Relaxed structures from a DFT study of interstitial O at the coincidence interface of tetragonal MoSi2(110) with N-terminated TiN(111)

They can include metastable forms and reference structures, such as a clean host or a free molecule. Learned potentials proposed many of the starting structures, and made any amorphous part.

A slab (Mo26N36OSi52Ti27, net moment 1 μB), relaxed in r2SCAN with the first 30 atoms held:
142
Lattice="9.0347 0 0 4.4959 7.8367 0 0 0 35.65" pbc="T T F"
Ti 1.481 0.875 12.351
Ti 4.508 0.895 12.445
Ti 7.517 0.874 12.396
Ti 2.994 3.488 12.399
Ti 5.972 3.499 12.375
Ti 9.009 3.476 12.351
Ti 4.486 6.066 12.375
Ti 10.533 6.091 12.445
Ti 7.482 6.087 12.453
N 2.892 0.066 13.424
N 4.514 2.606 13.414
N 9.011 5.101 13.424
N 6.029 5.245 13.409
N 12.02 5.245 13.414
N 6.098 0.053 13.511
N 10.524 2.616 13.512
N 0.005 0.003 13.567
N 7.52 2.629 13.567
Mo 9.047 1.76 15.047
Si 2.433 0.372 15.161
Si 6.674 0.386 15.235
Si 2.192 3.023 15.203
Si 6.799 3.035 15.232
Si 9.047 4.551 15.161
Si 4.495 7.013 15.232
Mo 4.515 1.828 15.449
Mo 11.346 5.633 15.449
Mo 6.718 5.645 15.455
Si 4.536 4.381 15.595
Si 8.975 6.952 15.67
O 2.272 0.421 5.671
N 7.74 7.695 6.368
N 6.021 0.011 6.548
N 8.932 0.03 6.524
N 4.46 2.606 6.481
N 7.47 2.635 6.506
N 10.45 2.675 6.522
N 9.005 5.214 6.544
N 12.027 5.221 6.504
N 5.984 5.261 6.479
Ti 2.974 1.726 7.138
Ti 5.993 6.987 7.142
Ti 8.976 1.763 7.236
Ti 4.469 4.367 7.237
Ti 5.986 1.738 7.259
Ti 7.497 4.368 7.254
Ti 10.516 4.359 7.278
Ti 12.009 6.96 7.282
Ti 9.056 6.934 7.367
N 1.52 0.86 8.737
N 4.504 0.872 8.793
N 7.503 0.882 8.812
N 2.992 3.478 8.768
N 5.995 3.492 8.783
N 9.002 3.495 8.808
N 4.5 6.101 8.764
N 7.507 6.104 8.788
N 10.516 6.099 8.813
Ti 3.005 0.013 9.882
Ti 6.026 0.011 9.95
Ti 1.503 2.617 9.866
Ti 4.503 2.61 9.898
Ti 7.508 2.614 9.896
Ti 6.012 5.242 9.887
Ti 9.017 5.223 9.93
Ti 12.024 5.236 9.91
Ti 13.523 7.835 9.881
N 2.991 1.748 11.118
N 6.011 1.749 11.144
N 9.018 1.739 11.124
N 10.523 4.35 11.125
N 4.495 4.356 11.149
N 7.507 4.358 11.127
N 5.995 6.976 11.116
N 12.025 6.973 11.14
N 9.009 6.973 11.163
Si 10.126 2.385 17.499
Si 3.378 1.129 17.615
Si 7.934 1.116 17.559
Si 5.642 2.396 17.616
Mo 7.901 3.698 17.588
Si 10.174 4.995 17.614
Si 12.4 6.329 17.616
Mo 5.618 7.639 17.588
Mo 3.365 3.703 17.666
Si 5.654 5.029 17.669
Si 7.862 6.308 17.71
Mo 10.166 7.642 17.658
Si 2.241 0.446 19.867
Si 6.775 0.445 19.89
Mo 4.518 1.746 19.889
Mo 9.034 1.753 19.866
Si 2.258 3.062 19.883
Si 6.789 3.064 19.857
Si 9.014 4.349 19.867
Si 4.484 4.351 19.889
Mo 6.76 5.67 19.892
Mo 11.276 5.677 19.887
Si 4.517 6.992 19.859
Si 9.036 6.989 19.901
Si 3.398 1.109 22.144
Si 7.917 1.108 22.121
Si 5.631 2.402 22.143
Si 10.152 2.4 22.141
Mo 3.382 3.713 22.144
Mo 7.894 3.714 22.131
Si 10.166 5.024 22.138
Si 12.4 6.316 22.135
Mo 5.63 7.628 22.137
Mo 10.145 7.631 22.148
Si 5.642 5.022 22.17
Si 7.873 6.316 22.165
Si 2.266 0.437 24.423
Si 6.776 0.447 24.413
Mo 4.509 1.769 24.402
Mo 9.027 1.762 24.364
Si 2.273 3.072 24.437
Si 6.765 3.069 24.403
Si 8.996 4.353 24.38
Mo 6.763 5.666 24.432
Mo 11.287 5.659 24.397
Si 4.518 6.984 24.379
Si 9.035 6.992 24.414
Si 4.496 4.364 24.472
Si 10.064 5.109 26.539
Si 10.14 2.293 26.556
Mo 7.921 3.7 26.611
Si 12.47 6.354 26.622
Mo 5.634 7.617 26.567
Mo 10.196 7.627 26.568
Si 3.545 1.065 26.708
Si 7.92 1.1 26.676
Si 5.644 2.412 26.656
Mo 3.338 3.753 26.739
Si 7.896 6.393 26.794
Si 5.643 5.017 26.901
Mo 9.809 3.696 28.551
Si 11.118 5.818 28.618
Mo 2.206 1.606 28.663
Si 7.639 4.937 28.841
Si 6.437 6.867 28.82
Si 3.274 3.786 29.265

A slab (Mo26N36OSi52Ti27, net moment 1 μB), relaxed in r2SCAN with the first 30 atoms held:
142
Lattice="9.0347 0 0 4.4959 7.8367 0 0 0 35.65" pbc="T T F"
Ti 1.481 0.875 12.351
Ti 4.508 0.895 12.445
Ti 7.517 0.874 12.396
Ti 2.994 3.488 12.399
Ti 5.972 3.499 12.375
Ti 9.009 3.476 12.351
Ti 4.486 6.066 12.375
Ti 10.533 6.091 12.445
Ti 7.482 6.087 12.453
N 2.892 0.066 13.424
N 4.514 2.606 13.414
N 9.011 5.101 13.424
N 6.029 5.245 13.409
N 12.02 5.245 13.414
N 6.098 0.053 13.511
N 10.524 2.616 13.512
N 0.005 0.003 13.567
N 7.52 2.629 13.567
Mo 9.047 1.76 15.047
Si 2.433 0.372 15.161
Si 6.674 0.386 15.235
Si 2.192 3.023 15.203
Si 6.799 3.035 15.232
Si 9.047 4.551 15.161
Si 4.495 7.013 15.232
Mo 4.515 1.828 15.449
Mo 11.346 5.633 15.449
Mo 6.718 5.645 15.455
Si 4.536 4.381 15.595
Si 8.975 6.952 15.67
O 9.01 1.739 3.901
Ti 9.011 1.74 5.513
N 1.552 2.652 6.362
N 7.438 2.653 6.365
N 4.482 7.757 6.365
N 3.001 0 6.502
N 6.009 0.001 6.506
N 4.497 2.612 6.522
N 5.996 5.226 6.52
N 9.007 5.229 6.502
N 12.017 5.227 6.522
Ti 2.939 1.759 7.186
Ti 6.053 1.76 7.194
Ti 7.511 4.301 7.187
Ti 10.502 4.3 7.186
Ti 4.489 4.354 7.236
Ti 5.948 7.001 7.187
Ti 9.001 6.967 7.235
Ti 12.052 7 7.194
N 1.547 0.847 8.847
N 4.509 0.858 8.836
N 2.973 3.475 8.778
N 6.024 3.477 8.779
N 9.018 3.546 8.847
N 4.492 6.121 8.779
N 7.522 6.11 8.833
N 10.501 6.11 8.836
N 7.47 0.847 8.854
Ti 9.026 0.032 9.799
Ti 7.537 2.602 9.799
Ti 10.512 2.609 9.785
Ti 3.016 0.01 9.886
Ti 6.018 0.006 9.912
Ti 4.511 2.595 9.895
Ti 6.031 5.246 9.879
Ti 9.024 5.237 9.886
Ti 12.01 5.248 9.895
N 9.014 1.742 11.112
N 2.995 1.756 11.124
N 6.015 1.752 11.139
N 4.496 4.358 11.139
N 7.506 4.355 11.122
N 10.527 4.35 11.124
N 5.992 6.97 11.122
N 12.027 6.971 11.139
N 9.014 6.974 11.191
Si 10.125 2.385 17.5
Si 3.378 1.128 17.614
Si 7.934 1.116 17.559
Si 5.642 2.396 17.616
Mo 7.901 3.697 17.589
Si 10.173 4.995 17.614
Si 12.4 6.328 17.616
Mo 5.618 7.64 17.59
Mo 3.364 3.702 17.665
Si 5.655 5.029 17.669
Si 7.861 6.307 17.709
Mo 10.165 7.641 17.658
Si 2.241 0.445 19.867
Si 6.774 0.445 19.891
Mo 4.518 1.745 19.889
Mo 9.034 1.752 19.867
Si 2.258 3.061 19.883
Si 6.789 3.064 19.857
Si 9.014 4.348 19.867
Si 4.484 4.35 19.889
Mo 6.759 5.669 19.892
Mo 11.276 5.676 19.887
Si 4.516 6.991 19.859
Si 9.036 6.988 19.9
Si 3.398 1.108 22.144
Si 7.917 1.107 22.121
Si 5.631 2.401 22.143
Si 10.152 2.398 22.141
Mo 3.382 3.712 22.144
Mo 7.893 3.713 22.131
Si 10.166 5.023 22.138
Si 12.4 6.315 22.135
Mo 5.63 7.627 22.137
Mo 10.145 7.63 22.148
Si 5.642 5.021 22.17
Si 7.873 6.315 22.165
Si 2.266 0.436 24.423
Si 6.776 0.446 24.413
Mo 4.509 1.768 24.402
Mo 9.027 1.76 24.364
Si 2.273 3.071 24.437
Si 6.764 3.067 24.403
Si 8.996 4.351 24.38
Mo 6.763 5.665 24.432
Mo 11.286 5.657 24.397
Si 4.518 6.982 24.378
Si 9.035 6.991 24.414
Si 4.497 4.362 24.473
Si 10.064 5.107 26.539
Si 10.14 2.291 26.556
Mo 7.921 3.697 26.61
Si 12.47 6.351 26.621
Mo 5.634 7.616 26.567
Mo 10.197 7.624 26.568
Si 3.545 1.063 26.707
Si 7.92 1.097 26.677
Si 5.644 2.41 26.657
Mo 3.338 3.751 26.739
Si 7.896 6.392 26.794
Si 5.643 5.015 26.902
Mo 9.809 3.693 28.552
Si 11.118 5.814 28.618
Mo 2.207 1.603 28.662
Si 7.64 4.935 28.839
Si 6.436 6.865 28.82
Si 3.274 3.783 29.266
